Relaxed structures from a DFT study of the etch step (*O)3Si(CH3) + HF(g) + H2O(g) → (*O)2SiF(CH3) + *OH + H2O(g) (HF breaking the Si-O back bond, with H2O as the proton's relay) on amorphous SiO2 with 4.1 Si-CH3 per nm²

They can include metastable forms, forms that only their symmetry keeps from distorting, and reference structures, such as a clean host or a free molecule. Many lattices were held, and may come from another functional. Learned potentials proposed many of the starting structures, and made any amorphous part.

A slab (6 C, 1 F, 25 H, 54 O and 29 Si atoms), relaxed in r2SCAN+rVV10 with the first 34 atoms held:
115
Lattice="12.0481 0 0 -0.1842 12.0409 0 0 0 25" pbc="T T F"
H 6.495 8.504 6
H 1.397 2.37 6.221
H 5.891 4.253 6.189
H 11.44 11.547 6.235
O 0.269 11.591 6.618
O 0.771 2.226 6.933
O 8.161 3.645 7.092
H 10.633 4.226 7.212
Si 6.606 3.958 7.436
Si 6.571 8.685 7.449
Si 0.771 0.764 7.654
O 7.192 10.182 7.744
H 2.94 4.14 7.884
Si 9.444 3.98 8.027
O 5.941 2.668 8.148
O 7.549 7.546 8.092
O 5.076 8.57 8.086
O 2.237 0.405 8.21
O 6.488 5.182 8.481
O 9.145 0.083 8.704
O 11.695 0.874 8.784
O 9.067 5.368 8.81
O 3.884 10.753 8.875
O 9.703 2.679 8.951
Si 7.654 6.183 8.968
Si 7.948 10.878 9.001
Si 3.326 0.06 9.347
Si 10.2 1.178 9.301
Si 4.285 9.267 9.312
O 8.806 9.659 9.647
O 2.968 8.441 9.835
O 6.863 11.426 10.101
O 5.329 9.28 10.562
O 2.308 11.819 10.685
Si 2.973 4.276 9.338
O 2.862 5.863 9.521
O 4.457 1.175 9.655
Si 5.345 2.527 9.663
O 4.372 3.772 9.972
O 1.799 3.507 10.153
O 7.385 6.434 10.547
Si 2.913 7.03 10.606
O 6.487 2.617 10.82
O 10.254 1.034 10.905
Si 9.203 9.511 11.203
O 10.66 10.112 11.449
O 11.673 3.141 11.453
O 1.577 6.994 11.484
O 4.292 6.959 11.47
Si 1.222 3.257 11.651
O 9.117 7.976 11.69
Si 7.052 11.446 11.721
O 8.975 3.138 11.784
Si 10.379 2.309 11.909
Si 5.049 8.346 11.887
Si 7.537 2.414 12.039
Si 7.778 7.08 11.973
Si 1.987 0.252 12.143
O 7.845 0.833 12.13
H 10.77 6.749 12.148
O 8.138 10.323 12.095
O 1.921 1.893 12.252
O 11.308 5.96 12.304
O 0.311 11.778 12.428
O 6.494 7.948 12.504
O 1.463 4.576 12.601
Si 0.839 6.097 12.609
O 5.797 11.196 12.713
O 3.992 9.097 12.847
Si 11.316 10.631 12.831
O 8.222 6.065 13.129
O 2.729 11.503 13.217
O 10.652 1.838 13.419
O -0.07 9.287 13.432
O 7.046 2.807 13.541
Si 3.3 10.131 13.889
O 10.252 11.291 13.867
O 1.099 6.921 13.993
Si 5.858 11.208 14.382
Si 10.217 0.74 14.534
H 10.729 4.733 14.492
Si 0.814 8.445 14.492
H 9.315 3.698 14.576
Si 8.709 6.079 14.703
H 7.038 9.134 14.733
O 2.175 9.295 14.702
H 8.198 10.451 14.738
O 6.087 0.715 14.85
O 8.666 1.057 14.901
Si 7.238 1.856 14.883
O 4.443 10.605 14.915
C 9.768 4.596 14.993
O 9.65 7.411 15.009
C 7.2 10.164 15.057
H 6.449 5.433 15.394
H 6.698 7.168 15.589
C 7.167 6.189 15.723
H 0.27 0.74 15.779
O -0.021 8.338 15.871
C 11.264 0.885 16.033
H 9.953 4.428 16.058
H 7.166 10.187 16.151
Si 10.473 8.047 16.259
C 7.027 2.815 16.433
H 11.159 1.869 16.496
H 6.044 3.29 16.468
H 7.787 3.58 16.58
F 9.832 9.467 16.591
H 10.988 0.123 16.767
H 7.343 6.047 16.793
H 7.086 2.111 17.269
H 10.934 6.067 17.631
C 10.414 7.016 17.78
H 9.389 6.804 18.092
H 10.912 7.541 18.6

A slab (6 C, 1 F, 25 H, 54 O and 29 Si atoms), relaxed in r2SCAN+rVV10 with the first 34 atoms held:
115
Lattice="12.0481 0 0 -0.1842 12.0409 0 0 0 25" pbc="T T F"
H 6.495 8.504 6
H 1.397 2.37 6.221
H 5.891 4.253 6.189
H 11.44 11.547 6.235
O 0.269 11.591 6.618
O 0.771 2.226 6.933
O 8.161 3.645 7.092
H 10.633 4.226 7.212
Si 6.606 3.958 7.436
Si 6.571 8.685 7.449
Si 0.771 0.764 7.654
O 7.192 10.182 7.744
H 2.94 4.14 7.884
Si 9.444 3.98 8.027
O 5.941 2.668 8.148
O 7.549 7.546 8.092
O 5.076 8.57 8.086
O 2.237 0.405 8.21
O 6.488 5.182 8.481
O 9.145 0.083 8.704
O 11.695 0.874 8.784
O 9.067 5.368 8.81
O 3.884 10.753 8.875
O 9.703 2.679 8.951
Si 7.654 6.183 8.968
Si 7.948 10.878 9.001
Si 3.326 0.06 9.347
Si 10.2 1.178 9.301
Si 4.285 9.267 9.312
O 8.806 9.659 9.647
O 2.968 8.441 9.835
O 6.863 11.426 10.101
O 5.329 9.28 10.562
O 2.308 11.819 10.685
Si 2.971 4.273 9.336
O 2.861 5.86 9.515
O 4.46 1.173 9.656
Si 5.347 2.527 9.664
O 4.365 3.765 9.976
O 1.787 3.498 10.138
O 7.379 6.412 10.549
Si 2.902 7.027 10.601
O 6.496 2.628 10.815
O 10.286 1.052 10.905
Si 9.187 9.508 11.212
O 11.669 3.212 11.489
O 1.555 6.97 11.462
O 4.274 6.96 11.474
O 10.637 10.122 11.479
Si 1.244 3.258 11.652
O 9.075 7.986 11.68
Si 7.053 11.464 11.718
O 8.992 3.154 11.782
H 10.948 5.357 11.819
Si 10.392 2.315 11.915
Si 5.045 8.341 11.886
Si 7.547 2.428 12.034
Si 7.775 7.071 11.975
Si 1.973 0.24 12.141
O 7.869 0.849 12.11
O 8.127 10.337 12.102
O 1.909 1.883 12.245
O 11.316 5.991 12.442
O 0.291 11.786 12.418
O 6.479 7.928 12.507
O 1.545 4.57 12.586
Si 0.87 6.077 12.625
O 5.786 11.246 12.701
O 3.999 9.108 12.846
Si 11.312 10.631 12.85
O 8.219 6.05 13.127
O 2.705 11.491 13.22
O 10.668 1.842 13.418
O 7.057 2.814 13.535
O -0.041 9.311 13.452
Si 3.297 10.128 13.894
O 10.273 11.299 13.917
O 1.121 6.922 13.987
Si 5.846 11.237 14.368
Si 0.825 8.44 14.5
Si 10.23 0.763 14.55
H 9.322 3.7 14.623
H 10.742 4.736 14.561
Si 8.72 6.091 14.699
H 7.03 9.154 14.661
O 2.195 9.278 14.719
H 8.182 10.478 14.721
O 6.094 0.736 14.858
O 8.674 1.07 14.901
Si 7.246 1.876 14.888
O 4.438 10.632 14.908
C 9.765 4.606 15.034
O 9.657 7.425 15.011
C 7.183 10.173 15.023
H 6.461 5.465 15.46
H 6.711 7.205 15.568
C 7.187 6.235 15.731
H 0.274 0.774 15.822
O -0.006 8.325 15.877
C 11.27 0.977 16.046
H 9.925 4.474 16.107
H 7.121 10.162 16.115
Si 10.522 7.921 16.295
H 11.196 2.003 16.415
C 7.028 2.841 16.431
H 6.05 3.328 16.447
H 7.794 3.597 16.592
H 9.639 10.181 16.57
H 7.401 6.142 16.8
H 10.964 0.304 16.851
C 9.762 9.311 17.217
H 7.059 2.138 17.269
F 10.642 6.68 17.293
H 8.78 9.039 17.612
H 10.405 9.59 18.055

A slab (6 C, 1 F, 25 H, 54 O and 29 Si atoms), relaxed in r2SCAN+rVV10 with the first 34 atoms held:
115
Lattice="12.0481 0 0 -0.1842 12.0409 0 0 0 25" pbc="T T F"
H 6.495 8.504 6
H 1.397 2.37 6.221
H 5.891 4.253 6.189
H 11.44 11.547 6.235
O 0.269 11.591 6.618
O 0.771 2.226 6.933
O 8.161 3.645 7.092
H 10.633 4.226 7.212
Si 6.606 3.958 7.436
Si 6.571 8.685 7.449
Si 0.771 0.764 7.654
O 7.192 10.182 7.744
H 2.94 4.14 7.884
Si 9.444 3.98 8.027
O 5.941 2.668 8.148
O 7.549 7.546 8.092
O 5.076 8.57 8.086
O 2.237 0.405 8.21
O 6.488 5.182 8.481
O 9.145 0.083 8.704
O 11.695 0.874 8.784
O 9.067 5.368 8.81
O 3.884 10.753 8.875
O 9.703 2.679 8.951
Si 7.654 6.183 8.968
Si 7.948 10.878 9.001
Si 3.326 0.06 9.347
Si 10.2 1.178 9.301
Si 4.285 9.267 9.312
O 8.806 9.659 9.647
O 2.968 8.441 9.835
O 6.863 11.426 10.101
O 5.329 9.28 10.562
O 2.308 11.819 10.685
Si 2.974 4.276 9.337
O 2.865 5.863 9.519
O 4.457 1.174 9.655
Si 5.345 2.527 9.663
O 4.373 3.772 9.973
O 1.801 3.505 10.15
O 7.383 6.432 10.548
Si 2.912 7.029 10.604
O 6.486 2.614 10.821
O 10.254 1.034 10.904
Si 9.196 9.511 11.208
O 11.672 3.144 11.443
O 1.574 6.992 11.478
O 4.289 6.959 11.47
O 10.647 10.116 11.472
Si 1.221 3.256 11.646
O 9.111 7.975 11.693
Si 7.049 11.451 11.719
O 8.974 3.141 11.78
Si 10.379 2.313 11.901
Si 5.047 8.345 11.886
Si 7.538 2.415 12.038
Si 7.774 7.076 11.976
Si 1.981 0.25 12.142
O 7.851 0.834 12.129
O 8.128 10.321 12.099
H 10.769 6.75 12.155
O 1.916 1.891 12.25
O 11.307 5.959 12.297
O 0.306 11.776 12.431
O 6.49 7.947 12.505
O 1.463 4.574 12.596
Si 0.838 6.094 12.605
O 5.79 11.211 12.708
O 3.995 9.101 12.846
Si 11.316 10.63 12.849
O 8.212 6.063 13.134
O 2.723 11.502 13.217
O 10.654 1.838 13.409
O -0.067 9.286 13.445
O 7.049 2.805 13.541
Si 3.297 10.131 13.888
O 10.269 11.292 13.909
O 1.103 6.917 13.987
H 10.715 4.693 14.441
Si 5.848 11.219 14.375
Si 10.226 0.76 14.54
Si 0.821 8.437 14.498
H 9.293 3.675 14.591
Si 8.725 6.067 14.701
H 7.032 9.138 14.684
O 2.18 9.29 14.704
H 8.182 10.465 14.739
O 6.092 0.719 14.857
O 8.671 1.055 14.906
Si 7.243 1.861 14.887
O 4.437 10.615 14.913
C 9.77 4.574 14.977
O 9.685 7.393 14.995
C 7.184 10.159 15.042
H 6.482 5.448 15.507
H 6.743 7.187 15.624
H 0.277 0.764 15.798
C 7.217 6.212 15.768
O -0.003 8.328 15.881
C 11.275 0.963 16.031
H 9.993 4.438 16.038
H 7.121 10.155 16.134
Si 10.532 7.894 16.292
H 11.202 1.987 16.409
C 7.03 2.822 16.434
H 6.06 3.322 16.451
H 7.808 3.567 16.598
H 9.621 10.139 16.585
H 10.974 0.284 16.833
H 7.456 6.108 16.831
C 9.747 9.262 17.223
H 7.053 2.117 17.27
F 10.664 6.644 17.278
H 8.765 8.978 17.609
H 10.382 9.54 18.068

A slab (6 C, 1 F, 25 H, 54 O and 29 Si atoms), relaxed in r2SCAN+rVV10 with the first 34 atoms held:
115
Lattice="12.0481 0 0 -0.1842 12.0409 0 0 0 25" pbc="T T F"
H 6.495 8.504 6
H 1.397 2.37 6.221
H 5.891 4.253 6.189
H 11.44 11.547 6.235
O 0.269 11.591 6.618
O 0.771 2.226 6.933
O 8.161 3.645 7.092
H 10.633 4.226 7.212
Si 6.606 3.958 7.436
Si 6.571 8.685 7.449
Si 0.771 0.764 7.654
O 7.192 10.182 7.744
H 2.94 4.14 7.884
Si 9.444 3.98 8.027
O 5.941 2.668 8.148
O 7.549 7.546 8.092
O 5.076 8.57 8.086
O 2.237 0.405 8.21
O 6.488 5.182 8.481
O 9.145 0.083 8.704
O 11.695 0.874 8.784
O 9.067 5.368 8.81
O 3.884 10.753 8.875
O 9.703 2.679 8.951
Si 7.654 6.183 8.968
Si 7.948 10.878 9.001
Si 3.326 0.06 9.347
Si 10.2 1.178 9.301
Si 4.285 9.267 9.312
O 8.806 9.659 9.647
O 2.968 8.441 9.835
O 6.863 11.426 10.101
O 5.329 9.28 10.562
O 2.308 11.819 10.685
Si 2.972 4.274 9.336
O 2.867 5.861 9.512
O 4.461 1.173 9.656
Si 5.347 2.527 9.664
O 4.365 3.764 9.977
O 1.787 3.501 10.139
O 7.38 6.412 10.549
Si 2.903 7.027 10.6
O 6.496 2.628 10.815
O 10.286 1.053 10.905
Si 9.188 9.509 11.212
O 11.669 3.213 11.488
O 1.553 6.967 11.458
O 4.272 6.96 11.476
O 10.637 10.123 11.479
Si 1.244 3.259 11.651
O 9.076 7.987 11.68
Si 7.053 11.464 11.718
O 8.992 3.154 11.782
H 10.946 5.361 11.823
Si 10.392 2.316 11.915
Si 5.044 8.342 11.887
Si 7.547 2.428 12.034
Si 7.775 7.072 11.975
Si 1.973 0.241 12.141
O 7.869 0.849 12.11
O 8.127 10.337 12.102
O 1.909 1.884 12.243
O 11.316 5.992 12.447
O 0.292 11.787 12.419
O 6.479 7.929 12.507
O 1.545 4.57 12.588
Si 0.871 6.077 12.625
O 5.786 11.246 12.701
O 3.999 9.109 12.847
Si 11.312 10.632 12.851
O 8.219 6.051 13.128
O 2.706 11.493 13.22
O 10.668 1.843 13.418
O 7.057 2.815 13.535
O -0.041 9.312 13.453
Si 3.297 10.13 13.894
O 10.273 11.301 13.917
O 1.127 6.924 13.984
Si 5.847 11.237 14.367
Si 0.826 8.441 14.499
Si 10.23 0.765 14.55
H 9.322 3.702 14.623
H 10.742 4.738 14.567
Si 8.719 6.093 14.7
H 7.032 9.155 14.655
O 2.194 9.282 14.719
H 8.183 10.479 14.719
O 6.095 0.736 14.858
O 8.674 1.072 14.902
Si 7.246 1.877 14.888
O 4.439 10.632 14.909
C 9.764 4.608 15.037
O 9.656 7.427 15.012
C 7.184 10.172 15.02
H 6.462 5.463 15.465
H 6.706 7.205 15.563
C 7.186 6.237 15.731
H 0.275 0.777 15.822
O -0.004 8.323 15.875
C 11.271 0.978 16.046
H 9.92 4.474 16.11
H 7.123 10.159 16.112
Si 10.523 7.923 16.295
H 11.195 2.005 16.416
C 7.026 2.842 16.431
H 6.049 3.33 16.444
H 7.792 3.597 16.594
H 9.635 10.182 16.564
H 7.4 6.151 16.801
H 10.965 0.305 16.85
C 9.765 9.315 17.214
H 7.054 2.139 17.269
F 10.641 6.683 17.294
H 8.786 9.043 17.617
H 10.412 9.602 18.048

A slab (6 C, 1 F, 25 H, 54 O and 29 Si atoms), relaxed in r2SCAN+rVV10 with the first 34 atoms held:
115
Lattice="12.0481 0 0 -0.1842 12.0409 0 0 0 25" pbc="T T F"
H 6.495 8.504 6
H 1.397 2.37 6.221
H 5.891 4.253 6.189
H 11.44 11.547 6.236
O 0.269 11.59 6.618
O 0.771 2.226 6.933
O 8.161 3.645 7.092
H 10.634 4.226 7.212
Si 6.606 3.958 7.436
Si 6.571 8.685 7.449
Si 0.771 0.764 7.654
O 7.192 10.182 7.744
H 2.94 4.14 7.884
Si 9.444 3.98 8.027
O 5.941 2.668 8.148
O 7.549 7.546 8.092
O 5.076 8.57 8.086
O 2.237 0.405 8.21
O 6.488 5.182 8.481
O 9.145 0.083 8.704
O 11.695 0.874 8.784
O 9.067 5.368 8.81
O 3.884 10.753 8.875
O 9.703 2.679 8.951
Si 7.654 6.183 8.968
Si 7.948 10.878 9
Si 3.326 0.06 9.346
Si 10.2 1.178 9.301
Si 4.285 9.267 9.312
O 8.806 9.659 9.647
O 2.968 8.441 9.835
O 6.863 11.426 10.101
O 5.329 9.28 10.562
O 2.308 11.819 10.685
Si 2.974 4.277 9.337
O 2.868 5.864 9.518
O 4.458 1.174 9.655
Si 5.345 2.527 9.663
O 4.371 3.77 9.973
O 1.799 3.51 10.152
O 7.384 6.435 10.546
Si 2.914 7.029 10.605
O 6.486 2.616 10.821
O 10.253 1.033 10.904
Si 9.198 9.511 11.206
O 11.672 3.141 11.447
O 1.578 6.989 11.481
O 4.292 6.959 11.47
O 10.651 10.115 11.465
Si 1.222 3.257 11.649
O 9.114 7.976 11.693
Si 7.051 11.45 11.719
O 8.975 3.139 11.782
Si 10.379 2.31 11.904
Si 5.049 8.346 11.887
Si 7.538 2.416 12.038
Si 7.775 7.077 11.975
Si 1.982 0.251 12.142
O 7.847 0.834 12.129
O 8.133 10.323 12.098
O 1.919 1.892 12.25
H 10.768 6.75 12.15
O 11.307 5.959 12.292
O 0.305 11.781 12.428
O 6.493 7.948 12.506
O 1.46 4.574 12.601
Si 0.836 6.095 12.606
O 5.792 11.207 12.708
O 3.994 9.1 12.846
Si 11.318 10.63 12.842
O 8.215 6.059 13.128
O 2.721 11.5 13.217
O 10.654 1.833 13.411
O -0.061 9.288 13.436
O 7.049 2.806 13.541
Si 3.296 10.13 13.888
O 10.267 11.287 13.9
O 1.095 6.918 13.99
H 10.709 4.677 14.433
Si 5.849 11.217 14.374
Si 10.222 0.751 14.537
Si 0.818 8.44 14.497
H 9.287 3.661 14.588
Si 8.722 6.053 14.697
H 7.019 9.133 14.743
O 2.18 9.288 14.705
H 8.184 10.45 14.719
O 6.087 0.72 14.852
O 8.668 1.048 14.903
Si 7.241 1.858 14.885
O 4.438 10.613 14.912
C 9.766 4.559 14.973
O 9.684 7.375 15
C 7.188 10.167 15.052
H 6.465 5.442 15.465
H 6.745 7.175 15.622
H 0.275 0.761 15.789
C 7.206 6.191 15.751
O -0.013 8.343 15.877
C 11.271 0.935 16.032
H 9.994 4.422 16.033
H 7.147 10.21 16.145
Si 10.54 7.861 16.297
H 11.182 1.944 16.441
C 7.035 2.813 16.436
H 6.053 3.292 16.471
H 7.798 3.575 16.586
H 9.597 10.083 16.667
H 10.987 0.225 16.813
H 7.429 6.063 16.815
F 10.718 6.589 17.248
H 7.088 2.108 17.271
C 9.729 9.184 17.272
H 8.747 8.871 17.634
H 10.349 9.437 18.135

A slab (6 C, 1 F, 25 H, 54 O and 29 Si atoms), relaxed in r2SCAN+rVV10 with the first 34 atoms held:
115
Lattice="12.0481 0 0 -0.1842 12.0409 0 0 0 25" pbc="T T F"
H 6.495 8.504 6
H 1.397 2.37 6.221
H 5.891 4.253 6.189
H 11.44 11.547 6.235
O 0.269 11.591 6.618
O 0.771 2.226 6.933
O 8.161 3.645 7.092
H 10.633 4.226 7.212
Si 6.606 3.958 7.436
Si 6.571 8.685 7.449
Si 0.771 0.764 7.654
O 7.192 10.182 7.744
H 2.94 4.14 7.884
Si 9.444 3.98 8.027
O 5.941 2.668 8.148
O 7.549 7.546 8.092
O 5.076 8.57 8.086
O 2.237 0.405 8.21
O 6.488 5.182 8.481
O 9.145 0.083 8.704
O 11.695 0.874 8.784
O 9.067 5.368 8.81
O 3.884 10.753 8.875
O 9.703 2.679 8.951
Si 7.654 6.183 8.968
Si 7.948 10.878 9.001
Si 3.326 0.06 9.347
Si 10.2 1.178 9.301
Si 4.285 9.267 9.312
O 8.806 9.659 9.647
O 2.968 8.441 9.835
O 6.863 11.426 10.101
O 5.329 9.28 10.562
O 2.308 11.819 10.685
Si 2.991 4.294 9.336
O 2.929 5.885 9.513
O 4.465 1.171 9.662
Si 5.358 2.524 9.668
O 4.373 3.758 9.984
O 1.79 3.556 10.145
O 7.263 6.473 10.499
Si 2.816 7.037 10.61
O 6.519 2.629 10.812
O 10.372 1.109 10.903
Si 9.224 9.459 11.21
O 1.384 6.814 11.378
O 10.718 9.963 11.523
O 11.716 3.336 11.592
O 4.119 7.039 11.594
Si 1.292 3.323 11.671
O 9.007 7.94 11.679
Si 7.127 11.466 11.71
O 9.03 3.159 11.811
Si 10.459 2.368 11.928
Si 7.657 7.077 11.938
Si 4.972 8.404 11.913
Si 7.585 2.424 12.02
Si 2.038 0.282 12.148
O 7.946 0.855 12.055
O 8.222 10.361 12.088
O 1.895 1.91 12.225
O 6.408 7.975 12.52
O 0.43 11.662 12.469
O 1.777 4.577 12.628
O 3.981 9.285 12.833
O 5.916 11.24 12.756
Si 1.281 6.125 12.861
Si 11.428 10.515 12.87
O 7.942 5.902 12.981
O 2.911 11.74 13.233
O 10.776 1.801 13.397
O 7.066 2.755 13.528
O 0.118 9.213 13.501
O 2.092 7.265 13.732
O -0.053 6.01 13.825
Si 3.443 10.362 13.915
O 10.382 11.23 13.901
H 10.366 4.594 14.209
H 8.931 3.631 14.301
Si 1.255 8.517 14.419
Si 6.04 11.223 14.416
Si 10.336 0.707 14.508
Si 8.395 5.961 14.561
O 9.226 7.384 14.662
H 8.36 10.373 14.678
O 8.782 1.042 14.85
C 9.446 4.455 14.777
H 7.144 9.114 14.82
O 2.285 9.677 14.814
O 6.233 0.708 14.933
Si 7.362 1.859 14.893
O 4.62 10.663 14.953
C 7.371 10.152 15.072
H 6.2 5.224 15.408
H 6.334 6.983 15.39
Si 0.172 6.234 15.464
H 9.354 7.767 15.533
H 2.381 5.149 15.623
C 6.873 6.059 15.619
O 0.545 7.811 15.696
H 0.375 0.745 15.793
H 9.695 4.19 15.802
H 1.064 4.004 15.906
C 11.363 0.897 16.02
C 1.404 5.027 16.097
H 7.387 10.247 16.164
H 11.243 1.897 16.445
F 10.923 6.047 16.359
C 7.143 2.784 16.465
H 6.106 3.12 16.545
H 7.797 3.636 16.621
H 7.094 6.052 16.691
H 11.079 0.168 16.783
H 1.532 5.147 17.176
H 7.311 2.065 17.273
